Relaxed surfaces of MoO3 (Pmc21)

Miller indices refer to the conventional cell with roughly a = 7.2 Å, b = 5.4 Å, c = 5.6 Å. A slab's termination, or an adsorbate's site, needn't be the most stable one. Unless it was free, the lattice is the bulk crystal's, which may come from another functional.

A (210) slab (16 Mo and 48 O atoms), relaxed in r2SCAN:
64
Lattice="5.5529 0 0 0 13.0435 0 0 0 26.7685" pbc="T T F"
O 0.211 12.831 6.829
O 0.238 6.65 7.089
O 2.885 9.3 7.74
O 2.925 2.155 8.323
O 4.167 4.655 8.366
O 1.558 4.615 8.53
Mo 0.132 5.696 8.463
Mo 0.125 12.475 8.465
O 4.153 11.522 8.806
O 1.533 11.482 8.926
Mo 2.978 10.035 9.231
O 0.114 0.963 9.38
Mo 3.025 3.461 9.356
O 0.077 6.745 9.883
O 4.244 9.113 10.049
O 1.459 9.114 10.074
O 4.281 2.959 10.496
O 1.523 2.946 10.567
O 2.923 5.344 10.834
Mo 0.354 1.78 11.288
Mo 0.309 8.365 11.265
O 2.914 11.203 11.311
O 4.255 0.506 11.627
O 1.469 0.492 11.706
O 1.463 7.37 12.121
O 4.232 7.388 12.063
Mo 3.143 6.012 12.401
O 0.106 9.692 12.37
Mo 3.154 12.447 12.47
O 0.101 2.562 12.824
O 4.291 4.901 13.132
O 1.511 4.926 13.161
O 1.514 11.725 13.636
O 4.288 11.699 13.607
O 2.877 1.02 13.944
Mo 0.377 4.179 14.298
O 2.883 6.934 14.399
Mo 0.366 10.614 14.367
O 4.24 9.255 14.648
O 1.455 9.238 14.705
O 1.478 3.076 15.141
O 4.246 3.09 15.062
Mo 3.131 1.802 15.48
O 0.138 5.422 15.458
Mo 3.085 8.261 15.504
O 0.147 11.282 15.934
O 4.299 0.636 16.202
O 1.504 0.623 16.272
O 1.468 7.513 16.72
O 4.235 7.512 16.694
O 2.854 9.881 16.886
Mo 0.249 0.121 17.412
O 2.89 2.619 17.389
Mo 0.202 6.591 17.537
O 4.309 5.143 17.842
O 1.377 5.104 17.962
O 4.335 12.01 18.238
Mo 2.901 4.151 18.304
Mo 2.908 10.93 18.305
O 0.149 1.427 18.446
O 1.391 11.97 18.403
O 0.108 7.325 19.029
O 3.015 9.975 19.68
O 2.987 3.795 19.939
